Relaxed point defects in TaV2C2 (R-3m)

Each is one defect in a periodic cell, named by the atoms that it adds and removes. Nearby atoms may have rearranged, and its site needn't be the most stable one. Unless it was free, the lattice is the bulk crystal's, which may come from another functional.

W in place of one V atom (C32Ta16V31W), relaxed in PBEsol:
80
Lattice="6.0091 -3.4694 -6.9601 0 6.9387 -6.9601 6.0091 3.4694 6.9601" pbc="T T T"
V 6.009 1.743 -11.554
V 4.514 4.333 -11.554
V 7.504 4.333 -11.554
W 6.009 3.469 -9.399
C 6.009 -0.002 -8.32
C 4.482 2.588 -8.306
C 7.536 2.588 -8.306
C 3.003 5.205 -8.32
C 6.009 5.232 -8.306
C 9.015 5.205 -8.32
Ta 6.009 1.731 -6.951
Ta 4.503 4.339 -6.951
Ta 7.515 4.339 -6.951
C 6.009 -1.732 -5.609
C 4.506 0.866 -5.595
C 7.513 0.866 -5.595
C 3.003 3.469 -5.595
C 6.009 3.469 -5.596
C 9.015 3.469 -5.595
C 1.504 6.07 -5.609
C 4.507 6.073 -5.595
C 7.512 6.073 -5.595
C 10.514 6.07 -5.609
V 3.007 -0.004 -4.576
V 6.009 -0.001 -4.581
V 9.011 -0.004 -4.576
V 1.5 2.606 -4.576
V 4.507 2.602 -4.576
V 7.511 2.602 -4.576
V 10.518 2.606 -4.576
V 3.003 5.205 -4.581
V 6.009 5.204 -4.576
V 9.015 5.205 -4.581
V 4.502 7.806 -4.576
V 7.516 7.806 -4.576
V 4.5 -0.861 -2.38
V 7.518 -0.861 -2.38
V 3.005 1.735 -2.38
V 6.009 1.735 -2.382
V 9.013 1.735 -2.38
V 1.504 4.328 -2.38
V 4.507 4.337 -2.382
V 7.511 4.337 -2.382
V 10.514 4.328 -2.38
V 3.013 6.942 -2.38
V 6.009 6.938 -2.38
V 9.005 6.942 -2.38
C 1.504 0.868 -1.365
C 4.508 0.872 -1.361
C 7.511 0.872 -1.361
C 10.514 0.868 -1.365
C 3.009 3.468 -1.361
C 6.009 3.469 -1.364
C 9.009 3.468 -1.361
C 4.511 6.068 -1.361
C 7.508 6.068 -1.361
C 6.009 8.672 -1.365
Ta 3.006 0.002 -0.002
Ta 6.009 0.004 0.004
Ta 9.012 0.002 -0.002
Ta 1.504 2.602 -0.002
Ta 4.509 2.603 0.001
Ta 7.51 2.603 0.001
Ta 10.514 2.602 -0.002
Ta 3.008 5.202 0.004
Ta 6.009 5.202 0.001
Ta 9.01 5.202 0.004
Ta 4.508 7.804 -0.002
Ta 7.511 7.804 -0.002
C 3.01 1.738 1.359
C 6.009 1.736 1.367
C 9.009 1.738 1.359
C 4.508 4.336 1.367
C 7.51 4.336 1.367
C 6.009 6.933 1.359
V 6.009 3.469 2.383
V 4.507 2.602 4.579
V 7.511 2.602 4.579
V 6.009 5.203 4.579
Ta 6.009 3.469 6.952
